Relaxed crystal structures

Sr2InAlO5 (I4/mmm), relaxed in r2SCAN:
{"group": "I4/mmm", "cell": {"a": 6.949, "c": 11.065}, "sites": [["Sr", "8h", 0.2315, 0.2315, 0], ["In", "4e", 0, 0, 0.2915], ["Al", "4d", 0, 0.5, 0.25], ["O", "4e", 0, 0, 0.1111], ["O", "16n", 0, 0.3004, 0.3521]]}

Sr2InAlO5 (P21/m), relaxed in r2SCAN:
{"group": "P2_1/m", "cell": {"a": 7.105, "b": 5.761, "c": 6.842, "beta": 115.57}, "sites": [["Sr", "2e", 0.3523, 0.75, 0.16], ["Sr", "2e", 0.8984, 0.75, 0.6332], ["In", "2e", 0.1472, 0.25, 0.8979], ["Al", "2e", 0.3455, 0.75, 0.6699], ["O", "2a", 0, 0, 0], ["O", "4f", 0.2883, 0.5019, 0.7828], ["O", "2e", 0.6091, 0.75, 0.7284], ["O", "2e", 0.158, 0.75, 0.4007]]}

Sr2InAlO5 (P21/c), relaxed in r2SCAN:
{"group": "P2_1/c", "cell": {"a": 7.385, "b": 5.683, "c": 13.811, "beta": 119.5}, "sites": [["Sr", "4e", 0.106, 0.2401, 0.1226], ["Sr", "4e", 0.349, 0.741, 0.3264], ["In", "4e", 0.1544, 0.2396, 0.8777], ["Al", "4e", 0.3384, 0.7263, 0.0762], ["O", "4e", 0.0267, 0.5281, 0.7717], ["O", "4e", 0.1475, 0.7231, 0.6159], ["O", "4e", 0.2641, 0.5824, 0.4636], ["O", "4e", 0.3074, 0.0718, 0.5325], ["O", "4e", 0.4041, 0.229, 0.8174]]}

Sr2InAlO5 (Pnma), relaxed in r2SCAN:
{"group": "Pnma", "cell": {"a": 12.782, "b": 5.759, "c": 7.088}, "sites": [["Sr", "4c", 0.0564, 0.75, 0.2975], ["Sr", "4c", 0.8261, 0.75, -0.003], ["In", "4c", 0.067, 0.75, 0.8193], ["Al", "4c", 0.3319, 0.75, 0.0161], ["O", "4a", 0, 0, 0], ["O", "8d", 0.3768, 0.5033, 0.1341], ["O", "4c", 0.1956, 0.75, 1.0233], ["O", "4c", 0.3995, 0.75, 0.8022]]}

Sr2InAlO5 (P21/c), relaxed in r2SCAN:
{"group": "P2_1/c", "cell": {"a": 14.733, "b": 5.667, "c": 14.188, "beta": 120.58}, "sites": [["Sr", "4e", 0.0487, 0.7465, 0.4221], ["Sr", "4e", 0.8265, 0.7596, 0.132], ["Sr", "4e", 0.5849, 0.7378, 0.663], ["Sr", "4e", 0.3263, 0.7395, 0.6499], ["In", "4e", 0.0833, 0.7683, 0.2028], ["In", "4e", 0.5586, 0.7622, 0.883], ["Al", "4e", 0.1666, 0.2742, 0.099], ["Al", "4e", 0.6606, 0.2798, 0.0735], ["O", "4e", 0.9967, 0.9971, 0.2625], ["O", "4e", 0.1453, 0.1045, 0.1897], ["O", "4e", 0.149, 0.578, 0.1172], ["O", "4e", 0.2927, 0.2266, 0.1211], ["O", "4e", 0.0685, 0.1979, 0.9633], ["O", "4e", 0.4912, 0.9804, 0.7295], ["O", "4e", 0.5941, 0.0973, 0.9592], ["O", "4e", 0.6382, 0.5823, 0.0367], ["O", "4e", 0.7967, 0.2266, 0.1236], ["O", "4e", 0.6096, 0.221, 0.1584]]}

Sr2InAlO5 (Pbcm), relaxed in r2SCAN:
{"group": "Pbcm", "cell": {"a": 5.711, "b": 11.987, "c": 14.924}, "sites": [["Sr", "8e", 0.4946, 0.5105, 0.1154], ["Sr", "8e", 0.9969, 0.2394, 0.1154], ["In", "4a", 0, 0, 0], ["In", "4c", 0.5007, 0.25, 0], ["Al", "4d", 0.9762, 0.4618, 0.25], ["Al", "4d", 0.4761, 0.2883, 0.25], ["O", "4d", 0.6847, 0.4018, 0.25], ["O", "4d", 0.1847, 0.3483, 0.25], ["O", "8e", 0.0118, 0.5367, 0.1506], ["O", "8e", 0.5081, 0.2132, 0.1505], ["O", "8e", 0.2491, 0.1256, 0.9865], ["O", "8e", 0.7492, 0.1244, 0.9826]]}

Sr2InAlO5 (P21/c), relaxed in r2SCAN:
{"group": "P2_1/c", "cell": {"a": 7.181, "b": 5.681, "c": 13.883, "beta": 116.4}, "sites": [["Sr", "4e", 0.8945, 0.7582, 0.0701], ["Sr", "4e", 0.3495, 0.7427, 0.3435], ["In", "4e", 0.151, 0.2388, 0.1981], ["Al", "4e", 0.3382, 0.7284, 0.0906], ["O", "4e", 0.0143, 0.5241, 0.2368], ["O", "4e", 0.2696, 0.9221, 0.168], ["O", "4e", 0.2916, 0.4329, 0.115], ["O", "4e", 0.1562, 0.7885, 0.9566], ["O", "4e", 0.6006, 0.7618, 0.1198]]}

Sr2InAlO5 (P21/c), relaxed in r2SCAN:
{"group": "P2_1/c", "cell": {"a": 6.874, "b": 5.697, "c": 14.412, "beta": 116.76}, "sites": [["Sr", "4e", 0.6401, 0.761, 0.198], ["Sr", "4e", 0.1984, 0.7684, 0.4246], ["In", "4e", 0.8996, 0.2428, 0.3278], ["Al", "4e", 0.6879, 0.7225, 0.42], ["O", "4e", 0.9937, 0.5277, 0.2655], ["O", "4e", 0.8329, 0.9196, 0.3814], ["O", "4e", 0.7529, 0.4261, 0.409], ["O", "4e", 0.4167, 0.75, 0.3212], ["O", "4e", 0.7251, 0.7745, 0.5472]]}

Sr2InAlO5 (Pnma), relaxed in r2SCAN:
{"group": "Pnma", "cell": {"a": 5.73, "b": 14.967, "c": 5.947}, "sites": [["Sr", "8d", 0.4767, 0.1187, 0.0142], ["In", "4a", 0, 0, 0], ["Al", "4c", 0.9877, 0.25, 0.9287], ["O", "8d", 0.2847, 0.9831, 0.2162], ["O", "8d", 0.0202, 0.1506, 0.0784], ["O", "4c", 0.7119, 0.25, 0.7854]]}

Sr2InGaO5 (Pnma), relaxed in r2SCAN:
{"group": "Pnma", "cell": {"a": 5.758, "b": 15.197, "c": 6.006}, "sites": [["Sr", "8d", 0.4834, 0.1141, 0.0201], ["In", "4a", 0, 0, 0], ["Ga", "4c", 0.9712, 0.25, 0.9284], ["O", "8d", 0.268, 0.9836, 0.2319], ["O", "8d", 0.0292, 0.1475, 0.0758], ["O", "4c", 0.6548, 0.25, 0.8355]]}

Sr2InGaO5 (P21/c), relaxed in r2SCAN:
{"group": "P2_1/c", "cell": {"a": 7.449, "b": 5.729, "c": 13.854, "beta": 118.93}, "sites": [["Sr", "4e", 0.1007, 0.2369, 0.1198], ["Sr", "4e", 0.3453, 0.7408, 0.3204], ["In", "4e", 0.1549, 0.2398, 0.8759], ["Ga", "4e", 0.3427, 0.7228, 0.0748], ["O", "4e", 0.0287, 0.5298, 0.7734], ["O", "4e", 0.1376, 0.7187, 0.6119], ["O", "4e", 0.2612, 0.5855, 0.4553], ["O", "4e", 0.3133, 0.0901, 0.5345], ["O", "4e", 0.3959, 0.2279, 0.8125]]}

Sr2InAlO5 (Pbcn), relaxed in r2SCAN:
{"group": "Pbcn", "cell": {"a": 5.631, "b": 14.62, "c": 12.754}, "sites": [["In", "8d", 0.226, 0.0091, 0.3176], ["Al", "8d", 0.2095, 0.3755, 0.0881], ["Sr", "8d", 0.2571, 0.2398, 0.3276], ["Sr", "8d", 0.2509, 0.1073, 0.0795], ["O", "4c", 0, 0.1215, 0.25], ["O", "4c", 0.5, 0.0894, 0.25], ["O", "8d", 0.2581, 0.3944, 0.9527], ["O", "8d", 0.2946, 0.2665, 0.1305], ["O", "8d", 0.8978, 0.3932, 0.1111], ["O", "8d", 0.3679, 0.4591, 0.1571]]}

Sr2InAlO5 (P-1), relaxed in r2SCAN:
{"group": "P-1", "cell": {"a": 5.675, "b": 7.275, "c": 12.26, "alpha": 89.55, "beta": 89.27, "gamma": 89.45}, "sites": [["Sr", "2i", 0.2397, 0.4996, 0.3605], ["Sr", "2i", 0.248, 0.0073, 0.3148], ["Sr", "2i", 0.2486, 0.3307, 0.08], ["Sr", "2i", 0.2597, 0.9754, 0.8638], ["In", "2i", 0.2299, 0.7697, 0.613], ["In", "2i", 0.2746, 0.5071, 0.8058], ["Al", "2i", 0.2259, 0.7534, 0.0894], ["Al", "2i", 0.2832, 0.2309, 0.5752], ["O", "2i", 0.0131, 0.7133, 0.765], ["O", "2i", 0.0759, 0.2997, 0.8887], ["O", "2i", 0.1113, 0.2179, 0.4583], ["O", "2i", 0.2154, 0.0536, 0.6672], ["O", "2i", 0.2242, 0.452, 0.6297], ["O", "2i", 0.2594, 0.9921, 0.0905], ["O", "2i", 0.3093, 0.6595, 0.9622], ["O", "2i", 0.3974, 0.6491, 0.1911], ["O", "2i", 0.4111, 0.7767, 0.4599], ["O", "2i", 0.5001, 0.2675, 0.2652]]}
